Relaxed point defects in Er2Ni2Zr (R-3)

Each is one defect in a periodic cell, named by the atoms that it adds and removes. Nearby atoms may have rearranged, and its site needn't be the most stable one. Unless it was free, the lattice is the bulk crystal's, which may come from another functional.

One interstitial H atom (Er6HNi6Zr3), relaxed in r2SCAN with the lattice free:
16
Lattice="-4.0895 2.3611 5.2019 -4.0895 -2.3611 -5.2019 0 -4.7221 5.2019" pbc="T T T"
Zr -4.115 -2.373 -0.463
H -0.025 -0.012 0.004
Ni -2.572 -4.109 1.037
Ni -6.39 -2.841 1.037
Ni -3.383 -0.168 1.037
Er -5.053 -5.265 1.458
Er -1.14 -1.738 1.458
Er -6.151 -0.114 1.458
Zr -4.115 -2.373 2.605
Er -2.078 -4.631 3.753
Er -7.089 -3.007 3.753
Er -3.177 0.52 3.753
Ni -4.847 -4.577 4.174
Ni -1.84 -1.904 4.174
Ni -5.658 -0.637 4.174
Zr -4.115 -2.373 5.674
